Relaxed structures from a DFT study of these cases:
- (ethylcyclopentadienyl)(pyrrolyl)ruthenium adsorbed on a full inhibitor layer of aniline (bound by aniline → C6H6N* + ½ H2; 1.9 per nm²) on bare Ru(0001)
- the reaction Ru(EtCp)(NC4H4) → C11H12NRu* + H* (by C-H scission; Ru(EtCp)(NC4H4) = (ethylcyclopentadienyl)(pyrrolyl)ruthenium) at a full inhibitor layer of aniline (bound by aniline → C6H6N* + ½ H2; 1.9 per nm²) on bare Ru(0001)
- the reaction [C6H5N]H* + Ru(EtCp)(NC4H4) → [C6H5N]Ru(NC4H4)* + EtCpH (Ru(EtCp)(NC4H4) = (ethylcyclopentadienyl)(pyrrolyl)ruthenium) at a full inhibitor layer of aniline (bound by aniline → C6H6N* + ½ H2; 1.9 per nm²) on bare Ru(0001)
- (ethylcyclopentadienyl)(pyrrolyl)ruthenium adsorbed on a full inhibitor layer of aniline (bound by aniline → C6H6N* + ½ H2; 1.9 per nm²), less one molecule per cell, on bare Ru(0001)
- the reaction Ru(EtCp)(NC4H4) → Ru(EtCp)* + NC4H4* (Ru(EtCp)(NC4H4) = (ethylcyclopentadienyl)(pyrrolyl)ruthenium) at a full inhibitor layer of aniline (bound by aniline → C6H6N* + ½ H2; 1.9 per nm²), less one molecule per cell, on bare Ru(0001)

They can include metastable forms and reference structures, such as a clean host or a free molecule. Learned potentials proposed many of the starting structures, and made any amorphous part.

A slab (C29H31N4Ru101), relaxed in r2SCAN+rVV10 with the first 50 atoms held:
165
Lattice="13.485 0 0 -6.7425 11.6784 0 0 0 27.5" pbc="T T F"
Ru 0 1.557 6
Ru 2.697 1.557 6
Ru 5.394 1.557 6
Ru 8.091 1.557 6
Ru 10.788 1.557 6
Ru -1.349 3.893 6
Ru 1.348 3.893 6
Ru 4.045 3.893 6
Ru 6.742 3.893 6
Ru 9.439 3.893 6
Ru -2.697 6.229 6
Ru 0 6.229 6
Ru 2.697 6.229 6
Ru 5.394 6.229 6
Ru 8.091 6.229 6
Ru -4.046 8.564 6
Ru -1.349 8.564 6
Ru 1.348 8.564 6
Ru 4.045 8.564 6
Ru 6.742 8.564 6
Ru -5.394 10.9 6
Ru -2.697 10.9 6
Ru 0 10.9 6
Ru 2.697 10.9 6
Ru 5.394 10.9 6
Ru 1.348 0.779 8.126
Ru 4.045 0.779 8.126
Ru 6.742 0.779 8.126
Ru 9.439 0.779 8.126
Ru 12.136 0.779 8.126
Ru 0 3.114 8.126
Ru 2.697 3.114 8.126
Ru 5.394 3.114 8.126
Ru 8.091 3.114 8.126
Ru 10.788 3.114 8.126
Ru -1.349 5.45 8.126
Ru 1.348 5.45 8.126
Ru 4.045 5.45 8.126
Ru 6.742 5.45 8.126
Ru 9.439 5.45 8.126
Ru -2.697 7.786 8.126
Ru 0 7.786 8.126
Ru 2.697 7.786 8.126
Ru 5.394 7.786 8.126
Ru 8.091 7.786 8.126
Ru -4.046 10.121 8.126
Ru -1.349 10.121 8.126
Ru 1.348 10.121 8.126
Ru 4.045 10.121 8.126
Ru 6.742 10.121 8.126
Ru 5.402 1.549 10.249
Ru -0.005 1.55 10.245
Ru 2.696 1.571 10.225
Ru 8.101 1.555 10.238
Ru -1.357 3.898 10.227
Ru 1.341 3.905 10.249
Ru 4.052 3.893 10.243
Ru 6.742 3.879 10.242
Ru 9.444 3.892 10.237
Ru -2.701 6.233 10.247
Ru 5.396 6.225 10.224
Ru 4.038 8.564 10.248
Ru -5.4 10.898 10.24
Ru -2.69 10.895 10.25
Ru 0.024 10.899 10.243
Ru 10.802 1.554 10.264
Ru 0.001 6.223 10.27
Ru 2.694 6.229 10.259
Ru 8.083 6.23 10.269
Ru -4.049 8.57 10.266
Ru -1.339 8.568 10.255
Ru 1.345 8.565 10.264
Ru 6.744 8.561 10.263
Ru 2.7 10.889 10.258
Ru 5.391 10.897 10.259
Ru 9.427 0.746 12.318
Ru 12.126 0.733 12.295
Ru 1.336 0.791 12.34
Ru 4.048 0.816 12.285
Ru 6.776 0.786 12.296
Ru 0.006 3.11 12.286
Ru 2.702 3.118 12.276
Ru 5.433 3.09 12.292
Ru 8.107 3.088 12.253
Ru 1.369 5.449 12.349
Ru 4.052 5.43 12.317
Ru 6.785 5.375 12.342
Ru 9.471 5.454 12.282
Ru -2.686 7.791 12.266
Ru 0.004 7.809 12.302
Ru 2.667 7.821 12.296
Ru 5.393 7.794 12.311
Ru 1.407 10.105 12.34
Ru 4.055 10.126 12.294
Ru 6.709 10.14 12.303
Ru 10.784 3.111 12.358
Ru -1.38 5.515 12.379
Ru 8.109 7.764 12.352
Ru -4.058 10.092 12.36
Ru -1.305 10.133 12.359
H 9.756 1.144 14.265
C 3.915 0.717 14.427
C 2.583 1.272 14.41
C -1.504 2.729 14.439
C -0.171 3.294 14.402
C 5.668 4.629 14.403
C -0.008 4.736 14.418
C -2.474 4.992 14.447
N 1.26 5.236 14.449
C 4.331 6.683 14.42
C 6.813 6.846 14.441
C 5.518 7.503 14.433
C -5.135 10.684 14.404
C -2.683 10.969 14.439
C 1.424 0.438 14.469
C 10.826 3.559 14.501
C 4.38 5.263 14.462
C 6.875 5.402 14.49
C -1.173 5.584 14.518
N 7.935 7.622 14.489
C -3.836 10.109 14.504
N -1.443 10.381 14.47
H 2.491 2.32 14.698
H 7.409 2.472 14.699
H 5.714 3.573 14.676
H 3.397 7.131 14.718
H 7.515 10.036 14.67
Ru 0.488 11.074 14.719
H 4.74 1.299 14.81
H 11.886 1.697 14.774
H 3.515 4.726 14.835
H 10.168 5.609 14.754
H 1.258 6.186 14.831
H 8.726 7.041 14.765
H -1.516 9.41 14.762
H 0.509 0.804 14.915
C 8.92 0.826 14.912
H 0.616 2.758 14.913
H 7.782 4.942 14.873
H -1.039 6.586 14.916
H 5.469 8.48 14.905
H 2.589 8.751 14.938
H -3.722 9.105 14.896
H 9.917 3.185 14.957
C 7.722 1.569 15.206
N 0.587 9.106 15.46
C 1.777 8.454 15.586
H 3.091 10.747 15.927
C 2.289 11.464 15.866
C 7.118 1.007 16.368
H 5.35 2.197 16.504
C -0.229 8.623 16.458
C 1.73 7.545 16.634
H -1.211 9.036 16.64
C 1.167 11.573 16.756
H 2.518 6.874 16.941
C 5.965 1.557 17.141
C 0.433 7.65 17.187
H 5.322 0.741 17.485
H 0.957 10.906 17.58
H 7.078 3.21 18.004
H 0.025 7.082 18.009
C 6.457 2.377 18.338
H 5.615 2.783 18.9
H 7.056 1.762 19.012

A slab (C29H31N4Ru101), relaxed in r2SCAN+rVV10 with the first 50 atoms held:
165
Lattice="13.485 0 0 -6.7425 11.6784 0 0 0 27.5" pbc="T T F"
Ru 0 1.557 6
Ru 2.697 1.557 6
Ru 5.394 1.557 6
Ru 8.091 1.557 6
Ru 10.788 1.557 6
Ru -1.349 3.893 6
Ru 1.348 3.893 6
Ru 4.045 3.893 6
Ru 6.742 3.893 6
Ru 9.439 3.893 6
Ru -2.697 6.229 6
Ru 0 6.229 6
Ru 2.697 6.229 6
Ru 5.394 6.229 6
Ru 8.091 6.229 6
Ru -4.046 8.564 6
Ru -1.349 8.564 6
Ru 1.348 8.564 6
Ru 4.045 8.564 6
Ru 6.742 8.564 6
Ru -5.394 10.9 6
Ru -2.697 10.9 6
Ru 0 10.9 6
Ru 2.697 10.9 6
Ru 5.394 10.9 6
Ru 1.348 0.779 8.126
Ru 4.045 0.779 8.126
Ru 6.742 0.779 8.126
Ru 9.439 0.779 8.126
Ru 12.136 0.779 8.126
Ru 0 3.114 8.126
Ru 2.697 3.114 8.126
Ru 5.394 3.114 8.126
Ru 8.091 3.114 8.126
Ru 10.788 3.114 8.126
Ru -1.349 5.45 8.126
Ru 1.348 5.45 8.126
Ru 4.045 5.45 8.126
Ru 6.742 5.45 8.126
Ru 9.439 5.45 8.126
Ru -2.697 7.786 8.126
Ru 0 7.786 8.126
Ru 2.697 7.786 8.126
Ru 5.394 7.786 8.126
Ru 8.091 7.786 8.126
Ru -4.046 10.121 8.126
Ru -1.349 10.121 8.126
Ru 1.348 10.121 8.126
Ru 4.045 10.121 8.126
Ru 6.742 10.121 8.126
Ru 10.79 1.547 10.249
Ru 2.682 1.558 10.245
Ru -1.348 3.895 10.235
Ru 1.345 3.904 10.242
Ru 4.052 3.888 10.243
Ru 9.437 3.891 10.237
Ru 5.397 6.221 10.216
Ru -1.349 8.561 10.232
Ru 1.345 8.562 10.237
Ru 4.042 8.56 10.235
Ru 6.748 8.556 10.238
Ru -5.391 10.906 10.246
Ru -2.703 10.91 10.228
Ru 5.395 10.905 10.242
Ru 5.392 1.547 10.27
Ru -0.004 1.555 10.269
Ru 8.108 1.56 10.273
Ru 6.749 3.871 10.252
Ru -2.703 6.23 10.26
Ru -0.002 6.211 10.261
Ru 2.692 6.228 10.26
Ru 8.088 6.23 10.26
Ru -4.05 8.56 10.255
Ru 0.007 10.911 10.255
Ru 2.699 10.92 10.259
Ru 12.175 0.746 12.282
Ru 1.343 0.756 12.311
Ru 2.703 3.134 12.263
Ru 5.41 3.125 12.298
Ru 8.125 3.09 12.314
Ru 10.803 3.132 12.315
Ru 4.047 5.448 12.325
Ru 6.786 5.384 12.309
Ru 9.45 5.45 12.281
Ru -1.368 5.512 12.349
Ru 1.374 5.494 12.347
Ru -2.702 7.794 12.272
Ru 0.001 7.818 12.263
Ru 2.683 7.795 12.267
Ru 5.41 7.776 12.285
Ru 8.088 7.776 12.348
Ru -1.367 10.087 12.291
Ru 1.368 10.099 12.326
Ru 6.74 10.146 12.266
Ru 4.007 0.841 12.352
Ru 6.729 0.814 12.37
Ru 0.032 3.099 12.359
Ru -4.056 10.094 12.351
Ru 4.069 10.084 12.36
Ru 9.43 0.781 12.499
C 5.707 4.58 14.314
C 2.701 0.325 14.419
N 6.461 0.322 14.436
C 11.225 3.36 14.438
C -2.33 4.794 14.423
C 6.886 5.399 14.43
C 4.293 6.567 14.436
C 6.775 6.837 14.416
C 5.457 7.44 14.409
C -3.183 9.681 14.442
C 3.281 9.68 14.386
C -1.816 10.174 14.416
C 1.994 10.379 14.37
H 0.214 11.118 14.391
C -1.609 11.611 14.43
N 9.065 0.133 14.478
C 10.448 0.263 14.455
C 4.043 0.853 14.501
C -0.948 2.75 14.459
C 0.239 3.53 14.485
C 0.145 4.978 14.462
C 4.401 5.158 14.459
C -1.159 5.606 14.497
N 1.301 5.682 14.503
N 7.869 7.655 14.485
C -4.282 10.58 14.485
C 4.342 10.635 14.454
H 5.848 3.518 14.553
H 1.887 0.982 14.73
H 10.2 5.253 14.682
H 1.087 6.669 14.661
H -0.852 1.716 14.773
H 3.571 4.576 14.844
H 7.806 4.944 14.773
H 3.344 6.953 14.783
H 8.676 7.092 14.76
H -3.349 8.668 14.795
H 3.35 8.7 14.823
H -5.241 10.215 14.835
H 4.221 1.848 14.893
H 10.371 2.845 14.861
H 1.16 3.124 14.891
H -1.223 6.625 14.869
H 5.399 8.391 14.923
H -1.068 9.583 14.942
H 5.321 10.469 14.887
H 10.87 1.114 14.955
H 1.296 10.049 15.15
Ru 7.817 1.573 15.302
H 8.97 4.182 16.259
C 8.477 3.273 16.564
H 6.301 3.837 16.642
C 7.068 3.088 16.758
H 10.21 1.92 16.949
C 9.142 2.08 16.945
H 4.739 1.694 17.156
C 6.86 1.76 17.23
H 5.501 0.121 17.29
C 8.145 1.129 17.351
C 5.557 1.156 17.641
H 8.326 0.124 17.706
C 5.377 1.2 19.16
H 4.418 0.768 19.45
H 5.414 2.227 19.526
H 6.168 0.639 19.661

A slab (C29H31N4Ru101), relaxed in r2SCAN+rVV10 with the first 50 atoms held:
165
Lattice="13.485 0 0 -6.7425 11.6784 0 0 0 27.5" pbc="T T F"
Ru 0 1.557 6
Ru 2.697 1.557 6
Ru 5.394 1.557 6
Ru 8.091 1.557 6
Ru 10.788 1.557 6
Ru -1.349 3.893 6
Ru 1.348 3.893 6
Ru 4.045 3.893 6
Ru 6.742 3.893 6
Ru 9.439 3.893 6
Ru -2.697 6.229 6
Ru 0 6.229 6
Ru 2.697 6.229 6
Ru 5.394 6.229 6
Ru 8.091 6.229 6
Ru -4.046 8.564 6
Ru -1.349 8.564 6
Ru 1.348 8.564 6
Ru 4.045 8.564 6
Ru 6.742 8.564 6
Ru -5.394 10.9 6
Ru -2.697 10.9 6
Ru 0 10.9 6
Ru 2.697 10.9 6
Ru 5.394 10.9 6
Ru 1.348 0.779 8.126
Ru 4.045 0.779 8.126
Ru 6.742 0.779 8.126
Ru 9.439 0.779 8.126
Ru 12.136 0.779 8.126
Ru 0 3.114 8.126
Ru 2.697 3.114 8.126
Ru 5.394 3.114 8.126
Ru 8.091 3.114 8.126
Ru 10.788 3.114 8.126
Ru -1.349 5.45 8.126
Ru 1.348 5.45 8.126
Ru 4.045 5.45 8.126
Ru 6.742 5.45 8.126
Ru 9.439 5.45 8.126
Ru -2.697 7.786 8.126
Ru 0 7.786 8.126
Ru 2.697 7.786 8.126
Ru 5.394 7.786 8.126
Ru 8.091 7.786 8.126
Ru -4.046 10.121 8.126
Ru -1.349 10.121 8.126
Ru 1.348 10.121 8.126
Ru 4.045 10.121 8.126
Ru 6.742 10.121 8.126
Ru -0.005 1.55 10.244
Ru 5.402 1.549 10.25
Ru 2.696 1.571 10.223
Ru 8.101 1.556 10.239
Ru -1.357 3.899 10.226
Ru 1.342 3.905 10.248
Ru 4.053 3.893 10.242
Ru 6.743 3.879 10.242
Ru 9.444 3.893 10.236
Ru -2.701 6.233 10.247
Ru 5.396 6.225 10.224
Ru 4.039 8.564 10.248
Ru -5.4 10.898 10.239
Ru -2.689 10.896 10.25
Ru 0.025 10.899 10.243
Ru 10.802 1.554 10.264
Ru 0.001 6.223 10.271
Ru 2.694 6.229 10.259
Ru 8.083 6.23 10.269
Ru -4.048 8.57 10.266
Ru -1.339 8.568 10.255
Ru 1.345 8.565 10.265
Ru 6.744 8.561 10.263
Ru 2.701 10.889 10.258
Ru 5.39 10.897 10.259
Ru 9.426 0.748 12.318
Ru 12.126 0.733 12.295
Ru 1.335 0.79 12.336
Ru 4.049 0.818 12.287
Ru 6.776 0.787 12.297
Ru 0.006 3.109 12.284
Ru 2.703 3.117 12.276
Ru 5.435 3.089 12.293
Ru 8.106 3.089 12.253
Ru 1.37 5.449 12.349
Ru 4.053 5.429 12.314
Ru 6.784 5.376 12.34
Ru 9.469 5.455 12.282
Ru -2.686 7.791 12.266
Ru 0.005 7.809 12.303
Ru 2.669 7.82 12.297
Ru 5.393 7.794 12.311
Ru 1.411 10.102 12.341
Ru 4.055 10.127 12.295
Ru 6.71 10.14 12.303
Ru 10.783 3.111 12.356
Ru -1.379 5.514 12.375
Ru 8.11 7.764 12.352
Ru -4.058 10.093 12.359
Ru -1.304 10.132 12.359
H 9.723 1.169 14.247
C 3.921 0.718 14.425
C 2.591 1.276 14.411
C -1.502 2.724 14.439
C -0.171 3.293 14.402
C 5.66 4.635 14.402
C -0.013 4.735 14.418
C -2.478 4.982 14.446
C 4.33 6.691 14.421
C 6.811 6.849 14.442
C 5.518 7.508 14.434
C -5.136 10.692 14.403
C -2.684 10.968 14.428
C 1.429 0.446 14.467
C 10.826 3.549 14.501
N 1.254 5.238 14.45
C 4.375 5.272 14.461
C 6.869 5.404 14.489
C -1.18 5.579 14.515
N 7.935 7.623 14.489
C -3.84 10.112 14.502
N -1.447 10.371 14.466
H 2.501 2.324 14.7
H 5.704 3.579 14.675
H 3.397 7.141 14.716
H 7.512 10.047 14.673
Ru 0.488 11.048 14.718
H 4.747 1.296 14.816
H 11.891 1.69 14.772
H 7.357 2.436 14.754
H 3.507 4.736 14.829
H 10.16 5.596 14.751
H 1.252 6.188 14.831
H 8.724 7.041 14.766
H -1.528 9.401 14.759
H 0.513 0.817 14.907
C 8.904 0.816 14.9
H 0.619 2.76 14.911
H 7.776 4.941 14.871
H -1.049 6.582 14.911
H 5.472 8.488 14.899
H -3.729 9.109 14.896
H 9.917 3.173 14.953
H 2.585 8.743 14.953
C 7.701 1.532 15.239
N 0.575 9.076 15.454
C 1.772 8.439 15.595
C 2.315 11.44 15.832
H 3.133 10.739 15.861
C 7.141 0.943 16.412
C -0.243 8.589 16.449
H 5.392 2.146 16.588
C 1.728 7.538 16.649
H -1.232 8.988 16.62
C 1.216 11.513 16.752
H 2.523 6.88 16.968
H -2.113 11.451 16.989
C 5.978 1.455 17.201
C 0.426 7.631 17.19
H 1.043 10.82 17.562
C 5.079 0.371 17.783
H 6.384 2.065 18.019
H 0.018 7.061 18.012
H 4.276 0.814 18.374
H -1.103 11.375 18.432

A slab (C29H31N4Ru101), relaxed in r2SCAN+rVV10 with the first 50 atoms held:
165
Lattice="13.485 0 0 -6.7425 11.6784 0 0 0 27.5" pbc="T T F"
Ru 0 1.557 6
Ru 2.697 1.557 6
Ru 5.394 1.557 6
Ru 8.091 1.557 6
Ru 10.788 1.557 6
Ru -1.349 3.893 6
Ru 1.348 3.893 6
Ru 4.045 3.893 6
Ru 6.742 3.893 6
Ru 9.439 3.893 6
Ru -2.697 6.229 6
Ru 0 6.229 6
Ru 2.697 6.229 6
Ru 5.394 6.229 6
Ru 8.091 6.229 6
Ru -4.046 8.564 6
Ru -1.349 8.564 6
Ru 1.348 8.564 6
Ru 4.045 8.564 6
Ru 6.742 8.564 6
Ru -5.394 10.9 6
Ru -2.697 10.9 6
Ru 0 10.9 6
Ru 2.697 10.9 6
Ru 5.394 10.9 6
Ru 1.348 0.779 8.126
Ru 4.045 0.779 8.126
Ru 6.742 0.779 8.126
Ru 9.439 0.779 8.126
Ru 12.136 0.779 8.126
Ru 0 3.114 8.126
Ru 2.697 3.114 8.126
Ru 5.394 3.114 8.126
Ru 8.091 3.114 8.126
Ru 10.788 3.114 8.126
Ru -1.349 5.45 8.126
Ru 1.348 5.45 8.126
Ru 4.045 5.45 8.126
Ru 6.742 5.45 8.126
Ru 9.439 5.45 8.126
Ru -2.697 7.786 8.126
Ru 0 7.786 8.126
Ru 2.697 7.786 8.126
Ru 5.394 7.786 8.126
Ru 8.091 7.786 8.126
Ru -4.046 10.121 8.126
Ru -1.349 10.121 8.126
Ru 1.348 10.121 8.126
Ru 4.045 10.121 8.126
Ru 6.742 10.121 8.126
Ru 5.396 1.548 10.243
Ru -0.001 1.553 10.247
Ru 2.692 1.57 10.218
Ru 8.097 1.569 10.234
Ru 10.809 1.571 10.242
Ru -1.357 3.901 10.236
Ru 4.045 3.894 10.244
Ru 6.751 3.876 10.242
Ru -2.698 6.227 10.25
Ru 5.394 6.23 10.217
Ru 4.04 8.561 10.245
Ru -5.397 10.895 10.24
Ru 0.017 10.894 10.241
Ru 2.705 10.879 10.235
Ru 5.393 10.898 10.249
Ru 1.337 3.902 10.254
Ru 9.428 3.886 10.26
Ru -0.002 6.219 10.272
Ru 2.691 6.23 10.251
Ru 8.084 6.225 10.26
Ru -4.048 8.57 10.263
Ru -1.342 8.567 10.259
Ru 1.34 8.563 10.267
Ru 6.743 8.564 10.256
Ru -2.685 10.885 10.252
Ru 9.467 0.724 12.274
Ru 12.139 0.738 12.281
Ru 1.342 0.786 12.335
Ru 4.04 0.802 12.269
Ru 6.755 0.765 12.284
Ru 0.011 3.106 12.312
Ru 2.702 3.113 12.276
Ru 5.395 3.098 12.273
Ru 4.051 5.437 12.294
Ru 6.766 5.393 12.314
Ru 1.384 5.461 12.344
Ru 9.462 5.512 12.3
Ru -2.695 7.773 12.268
Ru 0.005 7.803 12.298
Ru 2.674 7.823 12.293
Ru 5.393 7.803 12.312
Ru 8.108 7.772 12.344
Ru 1.41 10.098 12.319
Ru 4.066 10.121 12.28
Ru 6.709 10.144 12.301
Ru 7.997 2.972 12.435
Ru 10.817 3.121 12.376
Ru -1.374 5.515 12.405
Ru -4.056 10.087 12.359
Ru -1.286 10.105 12.412
H 9.246 3.879 13.192
H 9.958 1.022 13.965
C 7.731 1.759 14.32
C 5.652 4.75 14.317
C 3.92 0.656 14.394
C 8.902 0.881 14.43
C 2.613 1.247 14.386
C 0.018 3.341 14.445
C 0.108 4.79 14.447
C 4.369 5.382 14.429
C 6.866 5.491 14.442
C 4.337 6.806 14.417
C 6.819 6.933 14.439
C 5.533 7.603 14.446
C -5.149 10.685 14.397
C -2.703 10.913 14.441
C 1.435 0.442 14.463
C -1.266 2.712 14.495
C 11.025 3.474 14.543
H 5.718 3.681 14.501
C -2.351 4.919 14.519
N 1.345 5.348 14.461
N 7.957 7.676 14.492
C -3.864 10.077 14.51
N -1.456 10.346 14.524
C -1.094 5.579 14.561
Ru 0.421 11.158 14.645
H 4.766 1.212 14.748
H 2.567 2.299 14.673
H 8.734 7.064 14.741
H 3.405 7.271 14.711
H 7.487 10.054 14.663
H 12.163 1.665 14.786
H 3.51 4.847 14.816
H 7.764 5.001 14.802
H 10.253 5.482 14.819
H 1.301 6.308 14.814
H 0.54 0.827 14.93
H 0.855 2.839 14.903
H -1.004 6.59 14.949
H 5.494 8.593 14.887
H -3.776 9.073 14.901
H -1.495 9.391 14.871
H 10.142 3.04 14.998
H 2.688 8.994 15.067
C 7.042 1.519 15.609
N 0.695 9.36 15.648
C 8.948 0.185 15.661
H 5.159 2.651 15.745
C 1.879 8.686 15.713
H 2.98 11.182 15.98
C 7.799 0.583 16.394
C 5.931 2.207 16.367
C -0.123 8.821 16.61
H 7.038 4.046 16.729
C 1.82 7.703 16.692
H -1.093 9.243 16.828
H 5.421 1.449 16.97
H 2.605 7.009 16.955
C 6.501 3.284 17.294
C 0.531 7.788 17.263
H 7.541 0.265 17.394
H 5.698 3.776 17.845
H 7.195 2.847 18.014
H 0.129 7.185 18.063

A slab (C29H31N4Ru101), relaxed in r2SCAN+rVV10 with the first 50 atoms held:
165
Lattice="13.485 0 0 -6.7425 11.6784 0 0 0 27.5" pbc="T T F"
Ru 0 1.557 6
Ru 2.697 1.557 6
Ru 5.394 1.557 6
Ru 8.091 1.557 6
Ru 10.788 1.557 6
Ru -1.349 3.893 6
Ru 1.348 3.893 6
Ru 4.045 3.893 6
Ru 6.742 3.893 6
Ru 9.439 3.893 6
Ru -2.697 6.229 6
Ru 0 6.229 6
Ru 2.697 6.229 6
Ru 5.394 6.229 6
Ru 8.091 6.229 6
Ru -4.046 8.564 6
Ru -1.349 8.564 6
Ru 1.348 8.564 6
Ru 4.045 8.564 6
Ru 6.742 8.564 6
Ru -5.394 10.9 6
Ru -2.697 10.9 6
Ru 0 10.9 6
Ru 2.697 10.9 6
Ru 5.394 10.9 6
Ru 1.348 0.779 8.126
Ru 4.045 0.779 8.126
Ru 6.742 0.779 8.126
Ru 9.439 0.779 8.126
Ru 12.136 0.779 8.126
Ru 0 3.114 8.126
Ru 2.697 3.114 8.126
Ru 5.394 3.114 8.126
Ru 8.091 3.114 8.126
Ru 10.788 3.114 8.126
Ru -1.349 5.45 8.126
Ru 1.348 5.45 8.126
Ru 4.045 5.45 8.126
Ru 6.742 5.45 8.126
Ru 9.439 5.45 8.126
Ru -2.697 7.786 8.126
Ru 0 7.786 8.126
Ru 2.697 7.786 8.126
Ru 5.394 7.786 8.126
Ru 8.091 7.786 8.126
Ru -4.046 10.121 8.126
Ru -1.349 10.121 8.126
Ru 1.348 10.121 8.126
Ru 4.045 10.121 8.126
Ru 6.742 10.121 8.126
Ru 2.683 1.565 10.229
Ru 5.389 1.556 10.228
Ru 8.104 1.55 10.234
Ru 10.804 1.564 10.235
Ru -1.348 3.896 10.23
Ru 1.349 3.902 10.242
Ru 6.749 3.883 10.249
Ru 9.442 3.9 10.243
Ru 5.399 6.228 10.224
Ru -1.348 8.56 10.229
Ru 6.751 8.56 10.248
Ru -2.696 10.894 10.223
Ru -0.003 10.887 10.249
Ru -0.003 1.553 10.251
Ru 4.059 3.894 10.257
Ru -2.702 6.23 10.258
Ru 0.002 6.215 10.263
Ru 2.701 6.236 10.268
Ru 8.087 6.234 10.273
Ru -4.046 8.562 10.261
Ru 1.343 8.574 10.266
Ru 4.042 8.579 10.257
Ru -5.388 10.898 10.257
Ru 2.689 10.897 10.268
Ru 5.4 10.894 10.268
Ru 1.344 0.763 12.292
Ru 4.011 0.833 12.286
Ru 6.709 0.811 12.297
Ru 9.414 0.808 12.304
Ru 12.181 0.765 12.28
Ru 0.043 3.071 12.341
Ru 2.7 3.126 12.263
Ru 5.408 3.094 12.295
Ru 8.124 3.087 12.287
Ru 10.791 3.116 12.349
Ru 4.058 5.441 12.316
Ru 6.786 5.39 12.329
Ru -1.35 5.488 12.326
Ru 9.452 5.451 12.284
Ru -2.668 7.776 12.283
Ru -0.023 7.793 12.296
Ru 2.701 7.787 12.307
Ru 5.404 7.8 12.312
Ru -4.049 10.119 12.326
Ru -1.34 10.092 12.35
Ru 4.083 10.146 12.344
Ru 6.744 10.144 12.284
Ru 1.373 5.469 12.351
Ru 8.117 7.778 12.354
Ru 1.429 10.154 12.507
H 1.224 8.487 13.335
N 6.382 0.994 14.264
H 4.32 11.562 14.294
C 2.794 0.042 14.391
C 5.281 0.193 14.369
C 3.987 0.842 14.424
C -0.943 2.484 14.424
C 5.602 4.737 14.407
C 4.387 6.866 14.444
C 6.88 6.871 14.439
C 5.623 7.592 14.435
C 2.389 10.306 14.378
C 11.218 3.051 14.488
C 0.224 3.307 14.466
C -2.397 4.47 14.479
C 0.082 4.751 14.452
C -1.246 5.335 14.483
C 4.354 5.44 14.473
C 6.858 5.426 14.48
N 1.221 5.488 14.495
N 8.029 7.6 14.49
C -2.608 9.666 14.486
C -3.895 10.292 14.489
C -1.388 10.418 14.482
Ru 8.249 0.52 14.551
C 3.808 10.663 14.641
H 1.848 0.528 14.651
H -0.83 1.44 14.717
H 5.61 3.673 14.65
H 1.001 6.459 14.718
H 8.812 6.991 14.73
H 3.947 1.858 14.805
H 10.134 4.895 14.788
H 3.496 7.399 14.763
H -2.56 8.62 14.787
H 10.418 2.438 14.881
H 1.158 2.923 14.865
H 7.726 4.901 14.868
H 3.463 4.954 14.854
H -1.341 6.329 14.91
H 5.647 8.588 14.855
H -4.746 9.729 14.856
H -0.488 10 14.914
C 2.117 9.417 15.48
H 1.197 8.863 15.629
H 8.802 2.985 15.885
C 4.141 10.041 15.853
C 8.258 2.083 16.14
H 6.083 2.413 16.161
N 3.129 9.289 16.343
H 5.059 10.161 16.416
C 8.894 0.887 16.574
H 9.962 0.722 16.658
C 6.914 2.175 16.83
C 7.905 0.117 17.327
H 4.679 0.483 17.285
C 6.753 0.816 17.455
H 6.929 2.956 17.606
H -1.03 9.913 17.746
H 1.349 10.796 17.694
C 5.464 0.364 18.046
C -1.273 10.608 18.554
H 5.177 1.052 18.852
H -2.251 10.331 18.952
H -0.535 10.47 19.346
